Relaxed point defects in Mn5TiP6O24 (P1)

Each is one defect in a periodic cell, named by the atoms that it adds and removes. Nearby atoms may have rearranged, and its site needn't be the most stable one. Unless it was free, the lattice is the bulk crystal's, which may come from another functional.

One Mn vacancy (Mn14O72P18Ti3, net moment 34 μB), relaxed in r2SCAN+U:
107
Lattice="4.2676 4.2314 6.1946 8.3827 -8.4397 -0.0015 20.8538 -4.2096 -6.1987" pbc="T T T"
O 25.883 -10.037 -5.789
P 26.813 -10.903 -4.94
O 25.053 -7.656 -4.528
O 20.845 -4.88 -4.441
O 27.845 -10.05 -4.202
O 23.711 -10.895 -3.905
O 22.026 -9.184 -3.856
O 17.751 -3.298 -3.864
Ti 20.189 -8.325 -3.584
Mn 16.102 -4.149 -3.621
Ti 28.585 -8.45 -3.55
O 17.035 -5.781 -3.51
P 17.097 -7.279 -3.265
P 25.572 -7.196 -3.167
O 14.471 -4.961 -3.166
O 25.73 -5.656 -3.071
P 21.501 -5.306 -3.096
O 23.015 -5.128 -3.135
O 18.599 -7.581 -3.001
O 27.001 -7.721 -2.916
O 21.312 -6.835 -2.855
O 16.243 -7.72 -2.084
O 24.644 -7.71 -2.084
O 20.798 -4.525 -1.993
O 12.236 -4.791 -1.889
Mn 10.128 -4.168 -1.881
O 20.569 -9.115 -1.758
Mn 14.303 -8.464 -1.798
Mn 22.677 -8.411 -1.817
Mn 31.069 -8.438 -1.779
O 28.967 -9.16 -1.654
O 16.251 -3.775 -1.73
O 24.885 -3.636 -1.463
O 8.148 -3.637 -1.419
O 15.6 -1.482 -0.807
O 5.735 -3.37 -0.657
O 11.346 -2.788 -0.669
O 24.016 -1.402 -0.664
O 9.908 -0.836 -0.685
O 14.009 -3.294 -0.573
P 15.523 -3.012 -0.631
O 7.208 -1.441 -0.619
P 3.063 -1.225 -0.576
O 18.267 -0.903 -0.606
O 22.542 -3.342 -0.495
P 11.373 -1.216 -0.542
P 7.203 -2.978 -0.429
P 24.003 -2.956 -0.427
P 19.763 -1.15 -0.395
O 19.919 -2.643 -0.176
Mn 20.908 -4.247 -0.079
Mn 12.511 -4.195 -0.007
Mn 0.029 0.002 0.018
Mn 8.369 0.014 0.017
Mn 16.748 -0.028 0.019
O 19.325 -5.214 0.108
O 14.964 -7.576 0.189
O 23.411 -7.622 0.209
O 31.773 -7.584 0.194
O 21.752 -5.924 0.231
O 10.82 -5.096 0.191
O 27.633 -5.114 0.23
O 9.167 -6.809 0.49
O 17.572 -6.823 0.529
O 13.334 -5.796 0.489
O 3.812 -0.734 0.618
O 26.005 -6.868 0.66
O 16.157 -3.419 0.722
O 12.065 -0.766 0.701
O 20.296 -0.232 0.719
O 7.645 -3.366 0.995
O 24.595 -3.233 0.956
P 14.354 -6.644 1.241
P 22.718 -6.634 1.179
P 18.628 -5.991 1.235
P 10.191 -5.995 1.291
P 26.973 -5.955 1.376
O 20.946 -3.951 1.758
O 12.402 -3.465 1.786
O 15.418 -5.781 1.913
O 23.688 -5.662 1.854
O 8.316 -0.783 1.914
O 16.47 -0.801 1.892
O 11.18 -6.823 2.066
O 19.529 -6.812 2.151
O 17.978 -4.969 2.22
O 9.535 -5.068 2.339
O 13.708 1.003 2.349
Ti 16.206 -4.17 2.438
O 5.359 0.981 2.404
Mn 3.679 0.011 2.525
Mn 11.989 0.022 2.567
O 14.576 -3.435 3.086
P 13.116 -2.987 3.052
P 17.296 -1.176 3.092
O 13.167 -1.444 3.186
P 9.001 -1.224 3.172
O 17.317 -2.719 3.305
O 10.47 -0.874 3.296
O 8.927 -2.773 3.384
O 12.318 -3.582 4.251
O 8.141 -0.586 4.332
O 16.472 -4.938 4.357
Mn 6.023 -0.018 4.392
O 7.261 1.437 5.537
O 5.847 3.435 5.557
Mn 8.462 0.011 6.159
